Relaxed structures from a DFT study of an O vacancy near the interface of amorphous HfO2 on amorphous In2O3

They can include metastable forms and reference structures, such as a clean host or a free molecule. Learned potentials proposed many of the starting structures, and made any amorphous part.

A reaction's end (H2Hf40In52O157), relaxed in HSE06:
251
Lattice="11 0 0 0 11 0 0 0 26.2338" pbc="T T T"
O 10.883 9.482 0.047
O 0.194 4.451 0.199
Hf 7.714 8.105 0.224
O 5.838 9.431 0.194
Hf 5.426 5.611 0.3
O 9.529 7.141 0.29
In 9.928 0.288 0.53
O 1.099 0.76 0.623
O 7.89 0.822 0.616
O 3.693 6.475 0.657
In 1.589 5.869 0.827
O 2.951 3.131 1.14
O 2.815 9.741 1.17
In 6.103 0.191 1.34
H 3.722 0.321 1.336
In 0.819 2.854 1.423
In 4.324 8.327 1.521
O 6.363 7.234 1.625
H 3.949 0.978 1.657
O 8.535 9.307 1.705
O 9.91 1.974 1.858
In 7.914 2.927 1.955
In 10.531 8.358 2
O 5.602 4.721 2.07
O 5.941 2.05 2.227
O 1.304 7.321 2.325
In 1.829 10.948 2.575
O 1.017 4.658 2.687
In 4.276 3.25 2.758
O 8.36 4.799 2.816
O 0.021 10.12 3.242
O 5.733 10.221 3.165
O 1.33 1.841 3.29
In 6.688 5.918 3.417
O 4.087 7.656 3.474
In 7.527 9.136 3.48
In 10.203 5.33 3.688
O 9.716 7.418 3.715
In 10.111 1.344 3.89
O 8.048 2.046 3.934
In 2.322 6.516 3.979
O 3.399 4.56 4.242
O 2.629 10.521 4.533
In 6.296 0.924 4.582
O 4.407 2.053 4.552
O 10.313 3.326 4.624
In 1.479 3.546 4.588
O 7.015 7.554 4.607
O 7.945 10.51 4.947
In 4.201 9.056 4.996
O 0.869 5.525 5.248
O 6.423 4.944 5.345
In 0.799 9.657 5.289
O 2.208 8.011 5.543
In 8.293 3.509 5.552
O 10.629 0.508 5.721
O 9.133 5.443 5.71
In 8.935 7.483 5.712
In 4.77 3.759 5.82
In 3.196 0.919 6.112
O 5.058 10.726 6.111
O 6.706 2.328 6.231
O 1.806 2.564 6.38
O 10.316 8.882 6.551
In 8.96 10.539 6.732
O 4.67 7.979 6.776
In 10.726 4.997 7.037
In 6.104 6.334 7.087
O 4.244 5.271 7.242
O 7.59 7.899 7.236
In 2.81 6.907 7.283
O 4.197 2.394 7.422
O 9.648 3.123 7.402
In 0.309 1.604 7.524
O 1.859 10.896 7.557
In 5.98 1.4 7.904
O 1.62 5.152 8.015
In 5.765 9.341 8.022
O 7.383 10.785 8.123
O 10.091 6.506 8.337
O 10.122 0.116 8.438
In 2.946 3.659 8.523
O 7.312 5.149 8.592
In 0.333 9.294 8.676
O 1.713 7.765 8.781
O 4.686 10.979 8.998
In 8.264 7.167 9.138
O 5.987 7.628 9.189
O 1.528 2.194 9.331
In 8.704 3.486 9.326
In 2.649 0.365 9.581
O 6.6 2.397 9.629
In 0.704 6.062 9.728
O 9.538 8.873 9.751
O 10.506 4.324 9.869
In 8.609 10.816 10.032
O 4.048 4.251 10.137
In 6.048 4.509 10.157
O 1.345 10.044 10.493
O 9.332 1.817 10.641
O 6.662 10.011 10.846
In 5.585 0.819 10.873
In 0.366 2.907 11.073
O 7.933 7.304 11.235
In 5.697 7.981 11.223
O 3.612 1.127 11.322
O 7.862 4.27 11.281
O 3.595 7.425 11.292
O 1.66 4.767 11.501
O 0.456 7.169 11.467
O 5.75 5.865 11.758
In 2.01 8.6 11.831
In 3.661 5.407 11.938
In 9.689 8.277 11.851
O 9.027 10.294 12.098
In 8.28 2.591 12.41
O 6.741 1.19 12.506
O 0.986 1.634 12.724
In 7.705 5.835 12.743
O 10.247 3.706 12.841
In 3.078 2.194 13.018
In 0.248 5.528 12.959
O 4.415 3.708 13.114
O 5.819 8.708 13.216
In 7.193 10.265 13.229
In 10.54 0.048 13.255
O 0.184 9.083 13.313
O 9.523 6.785 13.423
O 3.091 9.08 13.545
O 9.291 1.592 13.993
O 7.202 3.504 14.141
O 1.575 3.995 14.232
O 4.001 6.092 14.175
O 3.654 1.007 14.6
Hf 0.131 2.687 14.585
O 6.757 6.023 14.569
O 0.805 6.484 14.736
Hf 4.503 8.109 14.716
O 8.695 9.239 14.719
Hf 5.4 4.353 14.777
In 2.242 10.43 14.823
O 6.907 0.37 15.146
O 0.519 0.568 15.102
Hf 10.448 8.051 15.113
Hf 2.436 5.529 15.512
Hf 7.949 2.235 15.582
O 9.689 3.665 15.632
O 1.198 8.856 15.742
O 3.601 3.877 15.919
O 6.123 8.404 15.873
O 3.855 9.774 16.078
Hf 4.938 0.633 16.18
O 5.912 2.623 16.236
O 9.261 6.559 16.284
O 3.331 7.208 16.327
Hf 7.163 6.855 16.417
Hf 8.096 10.104 16.477
O 9.146 0.863 16.565
O 0.903 2.457 16.585
O 5.714 5.376 16.678
O 10.071 9.447 16.912
Hf 9.408 4.761 17.271
Hf 0.099 0.754 17.353
O 8.046 3.26 17.442
O 1.751 5.074 17.362
Hf 2.281 8.541 17.389
O 6.253 10.719 17.465
O 3.683 1.181 17.618
Hf 2.585 3.137 17.611
O 7.851 8.39 17.75
O 1.547 10.432 17.875
Hf 6.25 4.006 17.964
O 0.663 7.51 18.149
O 7.652 5.635 18.228
O 4.419 3.447 18.533
O 10.624 4.457 18.77
Hf 9.913 8.628 18.785
O 8.479 10.391 18.807
O 1.526 1.683 18.931
O 10.117 1.535 19.004
Hf 6.579 9.675 19.102
O 3.189 9.052 19.211
Hf 2.941 0.161 19.348
Hf 1.225 5.836 19.35
O 5.85 7.842 19.401
O 2.153 3.901 19.607
O 3.152 6.306 19.564
O 9.07 7.192 19.896
O 4.986 10.725 19.903
Hf 0.267 2.925 20.078
O 6.154 4.469 20.061
Hf 7.16 6.402 20.205
O 10.509 9.876 20.238
Hf 8.972 0.586 20.396
Hf 4.113 3.643 20.489
Hf 4.038 7.677 20.529
O 7.23 1.777 20.572
O 0.527 7.407 20.676
O 3.682 1.685 20.781
O 7.203 10.224 21.049
O 0.315 4.914 21.156
O 1.947 10.731 21.206
O 9.626 2.461 21.28
O 8.454 5.131 21.27
Hf 5.656 0.762 21.517
O 5.495 6.654 21.542
Hf 0.857 9.083 21.733
Hf 7.458 3.486 21.776
Hf 9.916 6.528 21.827
O 3.234 4.723 21.921
O 1.127 2.455 21.957
O 7.835 7.58 21.995
O 5.409 2.846 22.104
O 2.8 8.043 22.083
O 9.356 0.099 22.342
O 10.028 8.513 22.651
O 4.286 10.933 22.735
Hf 2.509 1.054 22.771
Hf 8.068 9.547 22.863
Hf 1.344 4.454 22.962
Hf 10.287 1.773 23.199
O 6.491 4.784 23.158
O 0.648 6.444 23.226
O 8.238 2.725 23.422
Hf 6.546 6.791 23.394
O 6.807 0.297 23.509
Hf 4.467 4.449 23.552
O 6.172 8.822 23.602
O 3.093 2.804 23.745
O 0.875 0.585 23.808
O 1.151 9.007 23.845
O 10.757 3.648 23.889
O 9.212 6.264 23.91
Hf 2.622 7.282 24.043
O 4.624 6.453 24.081
O 2.566 5.215 24.391
Hf 5.05 10.265 24.527
Hf 10.466 7.855 24.697
O 8.571 8.969 24.798
O 3.183 0.428 24.91
O 9.44 1.124 24.93
O 3.512 8.919 24.94
Hf 7.511 1.746 25.021
In 9.49 4.689 25.274
O 6.883 6.53 25.446
O 5.021 3.954 25.467
Hf 1.795 10.087 25.542
O 5.543 1.09 25.623
O 1.27 7.354 25.638
In 3.736 2.272 25.709
O 7.969 3.514 26.092

A reaction's end (H2Hf40In52O157), relaxed in HSE06:
251
Lattice="11 0 0 0 11 0 0 0 26.2338" pbc="T T T"
O 9.518 7.166 0.265
Hf 7.7 8.092 0.263
O 5.755 9.352 0.31
Hf 5.626 5.485 0.388
O 10.864 4.55 0.473
In 1.72 5.66 0.498
O 3.911 6.408 0.503
In 9.794 0.225 0.623
O 1.075 0.855 0.598
O 7.717 0.809 0.738
O 2.569 3.748 0.825
O 2.445 9.573 1.042
In 4.03 8.31 1.259
In 0.735 2.892 1.425
In 5.784 0.178 1.482
H 3.772 1.906 1.464
O 6.69 6.957 1.635
O 8.659 9.325 1.694
O 9.902 1.905 1.927
In 10.749 8.31 1.875
O 1.47 7.142 2.047
H 3.992 0.015 2.117
In 7.924 2.782 2.061
O 5.619 4.563 2.161
In 2.098 0.055 2.486
O 6.08 1.909 2.623
In 4.252 3.084 2.749
O 1.023 4.68 2.921
O 8.321 4.587 3.107
O 0.234 10.106 3.13
O 4.158 7.632 3.249
O 1.423 1.896 3.263
O 5.843 10.12 3.424
In 6.662 5.856 3.466
In 7.673 9.131 3.461
In 10.2 5.3 3.627
O 10.009 7.412 3.717
In 2.386 6.413 3.755
In 10.306 1.362 3.947
O 8.255 1.926 4.086
O 3.508 4.514 4.178
O 7.235 7.5 4.537
In 6.396 0.899 4.619
O 2.712 10.523 4.586
O 4.385 2.02 4.663
In 1.593 3.559 4.662
O 10.455 3.333 4.767
In 4.306 9.048 4.793
O 8.038 10.407 5.019
In 0.856 9.552 5.099
O 2.277 7.974 5.267
O 6.444 4.988 5.43
In 8.346 3.529 5.488
O 1.269 5.537 5.563
O 10.774 0.427 5.722
O 9.286 5.428 5.668
In 9.037 7.451 5.706
In 4.827 3.725 5.834
In 3.253 0.869 6.159
O 6.739 2.377 6.225
O 5.163 10.76 6.218
O 1.866 2.523 6.436
O 10.433 8.841 6.501
O 4.704 7.969 6.581
In 9.07 10.493 6.738
In 10.79 4.889 7.037
In 2.616 6.695 6.969
In 6.048 6.363 7.125
O 4.202 5.243 7.208
O 7.647 7.851 7.205
O 9.68 3.069 7.445
In 0.375 1.557 7.542
O 4.253 2.372 7.475
O 1.937 10.892 7.635
In 6.036 1.354 7.866
In 5.753 9.343 7.881
O 1.595 4.995 8.146
O 7.451 10.753 8.109
O 10.1 6.422 8.296
O 10.188 0.075 8.434
In 2.989 3.595 8.562
O 7.297 5.145 8.6
O 1.712 7.659 8.558
In 0.428 9.254 8.624
O 4.738 10.956 9.013
In 8.301 7.139 9.093
O 5.95 7.659 9.098
In 8.712 3.471 9.336
O 1.538 2.152 9.377
In 2.698 0.335 9.61
O 6.644 2.374 9.593
In 0.713 6.047 9.711
O 9.599 8.84 9.701
O 10.461 4.342 9.967
In 8.648 10.78 10.01
O 4.071 4.201 10.173
In 6.057 4.48 10.165
O 1.415 9.954 10.442
O 9.333 1.791 10.631
In 5.625 0.794 10.847
O 6.699 9.986 10.845
In 0.364 2.889 11.089
O 7.938 7.29 11.172
In 5.692 7.991 11.157
O 3.653 1.111 11.324
O 7.84 4.253 11.295
O 3.586 7.428 11.283
O 0.47 7.151 11.438
O 1.672 4.743 11.525
O 5.747 5.887 11.72
In 9.698 8.259 11.813
In 3.663 5.414 11.942
In 2.003 8.583 11.879
O 9.044 10.274 12.069
In 8.283 2.583 12.418
O 6.753 1.175 12.49
O 0.988 1.618 12.737
In 7.677 5.855 12.729
O 10.233 3.687 12.852
In 3.076 2.192 13.001
In 0.234 5.512 12.951
O 4.401 3.715 13.118
O 5.815 8.691 13.174
In 7.193 10.249 13.218
In 10.484 0.005 13.335
O 0.194 9.063 13.286
O 9.503 6.788 13.389
O 3.099 9.115 13.552
O 9.271 1.584 14.005
O 7.176 3.492 14.142
O 1.539 4.014 14.25
O 3.984 6.107 14.163
O 3.643 1.03 14.6
Hf 0.115 2.684 14.595
O 6.737 6.022 14.566
O 0.786 6.505 14.714
Hf 4.5 8.124 14.704
O 8.73 9.309 14.683
Hf 5.382 4.354 14.789
In 2.236 10.462 14.836
O 6.883 0.375 15.142
O 0.5 0.576 15.122
Hf 10.436 8.056 15.121
Hf 2.415 5.545 15.51
Hf 7.918 2.237 15.592
O 9.659 3.66 15.633
O 1.175 8.885 15.727
O 6.144 8.437 15.826
O 3.575 3.899 15.925
O 3.846 9.791 16.079
Hf 4.915 0.651 16.195
O 5.881 2.635 16.241
O 9.223 6.565 16.259
O 3.31 7.235 16.31
Hf 7.138 6.868 16.427
Hf 8.072 10.108 16.482
O 9.119 0.871 16.585
O 0.87 2.471 16.598
O 5.686 5.39 16.68
O 10.034 9.432 16.917
Hf 9.371 4.767 17.265
Hf 0.061 0.791 17.398
O 8.008 3.271 17.446
O 1.71 5.092 17.351
Hf 2.25 8.562 17.382
O 6.237 10.748 17.474
O 3.641 1.201 17.62
Hf 2.547 3.163 17.628
O 7.821 8.41 17.742
O 1.497 10.453 17.884
Hf 6.215 4.023 17.98
O 0.63 7.523 18.109
O 7.624 5.649 18.226
O 4.378 3.469 18.544
O 10.581 4.479 18.765
Hf 9.893 8.65 18.814
O 8.455 10.408 18.835
O 1.477 1.714 18.945
O 10.062 1.577 19.048
Hf 6.551 9.711 19.122
O 3.165 9.102 19.179
Hf 1.173 5.861 19.338
Hf 2.901 0.196 19.364
O 5.814 7.88 19.358
O 3.094 6.353 19.523
O 2.108 3.934 19.613
O 8.998 7.239 19.904
O 4.952 10.762 19.918
Hf 0.215 2.959 20.117
O 6.11 4.49 20.062
Hf 7.109 6.424 20.205
O 10.469 9.935 20.253
Hf 8.924 0.617 20.445
Hf 4.077 3.684 20.509
Hf 3.992 7.719 20.486
O 7.191 1.821 20.626
O 0.44 7.457 20.608
O 3.643 1.724 20.794
O 7.162 10.272 21.075
O 0.254 4.934 21.154
O 1.9 10.779 21.213
O 8.403 5.153 21.269
O 9.572 2.496 21.354
Hf 5.607 0.802 21.544
O 5.442 6.693 21.468
Hf 0.806 9.119 21.713
Hf 7.418 3.523 21.848
Hf 9.864 6.553 21.824
O 3.175 4.751 21.936
O 1.072 2.499 21.977
O 7.765 7.603 22.015
O 2.736 8.116 22.009
O 5.354 2.887 22.133
O 9.298 0.139 22.399
O 9.969 8.534 22.631
Hf 2.459 1.11 22.795
O 4.235 10.976 22.757
Hf 8.018 9.571 22.897
Hf 1.297 4.477 22.971
O 0.653 6.498 23.132
O 6.418 4.851 23.154
Hf 10.202 1.817 23.293
Hf 6.398 6.873 23.364
O 8.175 2.809 23.542
O 6.74 0.372 23.568
Hf 4.407 4.47 23.588
O 6.101 8.902 23.603
O 0.807 0.642 23.832
O 3.003 2.863 23.77
O 1.097 9.059 23.808
O 9.251 6.25 23.907
O 4.479 6.515 23.882
O 10.758 3.674 23.996
Hf 2.556 7.351 23.972
O 2.477 5.26 24.444
Hf 4.98 10.338 24.563
Hf 10.422 7.87 24.679
O 8.516 8.975 24.795
O 3.133 0.51 24.899
O 3.451 8.968 24.924
O 9.34 1.163 25.04
Hf 7.398 1.764 25.133
In 9.373 4.706 25.319
O 6.824 6.588 25.375
O 5.016 3.925 25.459
Hf 1.682 10.203 25.488
O 1.21 7.316 25.567
O 5.452 1.086 25.724
In 3.565 2.362 25.819
O 7.809 3.576 26.23
O 10.81 9.517 26.212

A reaction's end (Hf40In52O157), relaxed in HSE06:
249
Lattice="11 0 0 0 11 0 0 0 26.2338" pbc="T T T"
O 10.928 9.505 0.032
O 5.992 9.462 0.118
Hf 7.673 8.129 0.237
O 9.556 7.204 0.306
Hf 5.601 5.536 0.41
O 10.868 4.552 0.47
O 3.851 6.405 0.531
In 9.795 0.183 0.642
O 1.028 0.855 0.574
In 1.731 5.613 0.562
O 7.753 0.816 0.706
O 2.579 3.644 0.896
O 2.973 10.049 1.083
In 0.67 2.85 1.347
In 5.825 0.168 1.363
In 3.622 8.183 1.488
O 6.626 7.033 1.635
O 8.634 9.335 1.707
O 9.84 1.919 1.917
In 10.697 8.298 1.891
In 7.863 2.837 2.03
O 5.582 4.542 2.143
O 1.654 7.381 2.051
In 2.027 0.194 2.52
O 6.042 1.87 2.544
In 4.148 2.974 2.647
O 1.033 4.883 2.896
O 8.268 4.683 2.989
O 0.233 10.108 3.055
O 1.268 1.984 3.26
O 5.637 10.168 3.262
O 4.176 7.529 3.401
In 7.471 9.169 3.381
In 6.563 5.872 3.455
In 10.125 5.303 3.598
O 10.103 7.412 3.742
In 2.327 6.413 3.844
In 10.2 1.473 3.954
O 8.166 2.056 4.099
O 3.483 4.467 4.176
O 7.218 7.524 4.481
O 2.64 10.565 4.525
In 6.313 0.935 4.577
In 1.566 3.603 4.639
O 4.372 1.975 4.663
O 10.423 3.435 4.748
In 4.196 9.042 4.871
O 7.899 10.456 4.94
In 0.763 9.569 5.042
O 2.21 8.035 5.307
O 6.414 4.986 5.431
In 8.268 3.582 5.569
O 1.29 5.556 5.607
O 10.673 0.458 5.676
O 9.235 5.466 5.669
In 8.979 7.486 5.66
In 4.773 3.714 5.804
In 3.198 0.866 6.153
O 5.057 10.651 6.174
O 6.681 2.363 6.253
O 1.802 2.512 6.394
O 10.34 8.888 6.461
O 4.613 7.9 6.644
In 8.974 10.533 6.676
In 10.766 4.929 7.02
In 2.622 6.721 7.015
O 4.176 5.197 7.233
In 6.013 6.329 7.16
O 7.585 7.844 7.178
O 9.64 3.11 7.437
In 0.328 1.571 7.529
O 4.189 2.343 7.473
O 1.873 10.899 7.631
In 5.987 1.372 7.905
In 5.701 9.332 7.884
O 7.388 10.754 8.075
O 1.565 5.008 8.163
O 10.066 6.431 8.303
O 10.116 0.098 8.389
In 2.976 3.618 8.567
O 7.277 5.136 8.614
O 1.662 7.687 8.564
In 0.392 9.296 8.599
O 4.701 10.954 9.018
In 8.271 7.168 9.079
O 5.947 7.661 9.112
O 1.509 2.167 9.366
In 8.706 3.492 9.355
In 2.668 0.359 9.614
O 6.614 2.368 9.627
In 0.677 6.069 9.708
O 9.578 8.858 9.689
O 10.445 4.362 10.002
In 8.619 10.791 9.999
O 4.058 4.207 10.185
In 6.045 4.468 10.192
O 1.387 9.973 10.441
O 9.321 1.799 10.626
O 6.691 9.998 10.831
In 5.596 0.792 10.88
In 0.367 2.898 11.095
O 7.94 7.299 11.169
In 5.69 7.996 11.167
O 3.626 1.13 11.338
O 7.834 4.247 11.314
O 3.586 7.432 11.275
O 0.471 7.159 11.441
O 1.674 4.742 11.543
O 5.748 5.895 11.727
In 9.701 8.268 11.805
In 2.006 8.595 11.864
In 3.663 5.42 11.956
O 9.05 10.278 12.063
In 8.288 2.574 12.431
O 6.756 1.165 12.503
O 0.984 1.61 12.731
In 7.685 5.866 12.724
O 10.244 3.683 12.872
In 0.235 5.512 12.948
In 3.068 2.218 13.034
O 4.434 3.711 13.118
O 5.83 8.691 13.178
In 7.213 10.245 13.23
In 10.51 0.007 13.314
O 0.205 9.061 13.288
O 9.513 6.79 13.384
O 3.112 9.102 13.546
O 9.288 1.57 14.009
O 7.199 3.468 14.163
O 1.591 3.964 14.245
O 3.993 6.099 14.163
O 3.66 1.022 14.608
Hf 0.134 2.67 14.601
O 6.754 6.004 14.564
O 0.796 6.467 14.723
Hf 4.514 8.112 14.708
O 8.739 9.286 14.684
Hf 5.41 4.335 14.795
In 2.256 10.446 14.836
O 0.522 0.564 15.121
Hf 10.454 8.045 15.118
O 6.911 0.361 15.151
Hf 2.438 5.524 15.516
Hf 7.949 2.218 15.609
O 9.689 3.642 15.651
O 1.204 8.858 15.727
O 6.161 8.411 15.828
O 3.609 3.885 15.934
O 3.869 9.773 16.077
Hf 4.941 0.635 16.198
O 5.912 2.614 16.26
O 9.247 6.543 16.264
O 3.334 7.213 16.317
Hf 7.164 6.847 16.427
Hf 8.1 10.088 16.483
O 9.155 0.845 16.589
O 0.908 2.458 16.604
O 5.721 5.369 16.688
O 10.055 9.383 16.901
Hf 9.404 4.752 17.283
Hf 0.102 0.782 17.399
O 1.748 5.075 17.364
Hf 2.279 8.546 17.389
O 8.043 3.251 17.463
O 6.265 10.724 17.474
O 3.675 1.182 17.629
Hf 2.585 3.146 17.641
O 7.838 8.387 17.749
O 1.53 10.435 17.886
Hf 6.248 4.002 17.989
O 0.668 7.507 18.132
O 7.654 5.63 18.235
O 4.414 3.448 18.561
O 10.62 4.461 18.782
Hf 9.921 8.627 18.808
O 8.498 10.385 18.826
O 10.105 1.558 19.047
O 1.519 1.695 18.953
Hf 6.587 9.69 19.122
O 3.198 9.077 19.193
Hf 2.938 0.173 19.375
Hf 1.216 5.84 19.358
O 5.851 7.862 19.389
O 2.149 3.914 19.629
O 3.138 6.329 19.552
O 9.053 7.206 19.905
O 4.994 10.749 19.916
Hf 0.259 2.938 20.128
O 6.154 4.464 20.075
Hf 7.154 6.401 20.214
O 10.513 9.896 20.25
Hf 8.973 0.589 20.441
Hf 4.12 3.665 20.528
Hf 4.03 7.699 20.514
O 7.245 1.797 20.625
O 0.502 7.42 20.644
O 3.672 1.705 20.813
O 7.219 10.245 21.067
O 0.298 4.906 21.178
O 1.937 10.753 21.222
O 8.446 5.127 21.28
O 9.625 2.463 21.356
O 5.481 6.655 21.485
Hf 5.665 0.767 21.552
Hf 0.849 9.092 21.732
Hf 7.46 3.496 21.846
Hf 9.913 6.528 21.839
O 1.113 2.464 21.997
O 3.217 4.728 21.956
O 7.816 7.568 22.017
O 5.403 2.849 22.141
O 2.78 8.092 22.05
O 9.363 0.105 22.392
O 10.02 8.502 22.637
O 4.292 10.923 22.732
Hf 2.546 1.094 22.788
Hf 8.072 9.54 22.894
Hf 1.347 4.447 22.995
O 6.459 4.811 23.172
O 0.694 6.467 23.172
Hf 10.266 1.779 23.287
Hf 6.446 6.835 23.369
O 6.8 0.337 23.547
O 8.253 2.789 23.531
Hf 4.444 4.444 23.619
O 6.146 8.864 23.569
O 3.046 2.848 23.791
O 1.127 9.028 23.849
O 0.884 0.595 23.851
O 9.284 6.235 23.923
O 4.525 6.495 23.923
O 10.812 3.632 24.02
Hf 2.591 7.32 24.018
O 2.517 5.232 24.473
Hf 5.032 10.275 24.574
Hf 10.467 7.845 24.715
O 3.198 0.508 24.835
O 8.598 8.97 24.791
O 9.403 1.112 25.024
O 3.448 8.96 24.979
Hf 7.462 1.726 25.099
In 9.379 4.661 25.283
O 6.867 6.566 25.386
Hf 1.731 10.267 25.45
O 5.016 3.959 25.502
O 1.25 7.268 25.624
O 5.483 1.109 25.67
In 3.635 2.316 25.867
O 7.839 3.539 26.184
